Relaxed point defects in GdTi4C2O4 (Cmcm)

Each is one defect in a periodic cell, named by the atoms that it adds and removes. Nearby atoms may have rearranged, and its site needn't be the most stable one. Unless it was free, the lattice is the bulk crystal's, which may come from another functional.

One interstitial He atom (C12Gd6HeO24Ti24, net moment 41.1 μB), relaxed in r2SCAN with the lattice free:
67
Lattice="4.5758 -5.1447 0 4.5758 5.1447 0 9.1516 0 15.1004" pbc="T T T"
O 1.53 0.01 0.008
O 4.582 0.001 0.016
O 7.631 0.001 0.016
Ti 4.584 -3.613 0.693
Ti 3.053 1.532 0.693
Ti 6.106 1.53 0.682
C 3.055 -2.354 1.348
C 4.581 2.79 1.348
C 6.106 -2.355 1.355
Ti 4.579 -1.047 1.909
Ti 7.633 -1.047 1.909
Ti 6.106 4.097 1.907
O 3.054 0.409 2.396
O 6.106 0.411 2.393
O 9.158 0.409 2.396
Gd 6.106 -3.44 3.771
O 4.579 -1.668 3.771
O 7.633 -1.668 3.771
Gd 4.582 1.702 3.771
Gd 7.631 1.702 3.771
O 6.106 3.473 3.771
O 7.63 -4.735 5.146
O 6.106 0.411 5.148
O 9.158 0.409 5.146
Ti 4.579 -1.047 5.632
Ti 7.633 -1.047 5.632
Ti 10.682 -1.048 5.635
C 6.106 -2.355 6.186
C 9.157 -2.354 6.193
C 7.631 2.79 6.193
Ti 7.629 -3.613 6.849
Ti 9.159 1.532 6.849
Ti 6.106 1.53 6.859
O 4.582 0.001 7.526
O 7.631 0.001 7.526
O 10.682 0.01 7.533
Ti 9.161 -1.535 8.223
Ti 12.203 -1.535 8.223
Ti 10.682 3.624 8.204
C 10.682 -2.808 8.891
C 9.159 2.361 8.867
C 12.205 2.361 8.867
Ti 7.653 1.03 9.411
Ti 13.711 1.03 9.411
Ti 10.682 1.092 9.433
O 9.138 -0.407 9.887
O 12.226 -0.407 9.887
O 10.682 4.731 9.925
O 12.26 -3.558 11.321
Gd 10.682 -2.001 11.321
Gd 13.712 -1.621 11.321
He 10.682 0.002 11.321
O 13.68 1.587 11.321
O 10.682 1.903 11.321
Gd 12.228 3.523 11.321
O 15.258 -0.414 12.717
O 9.138 -0.407 12.755
O 12.226 -0.407 12.755
Ti 12.229 -4.115 13.231
Ti 13.711 1.03 13.231
Ti 10.682 1.092 13.209
C 13.734 -2.783 13.775
C 15.258 2.337 13.751
C 12.205 2.361 13.775
Ti 12.203 -1.535 14.419
Ti 15.258 -1.521 14.438
Ti 13.736 3.61 14.419
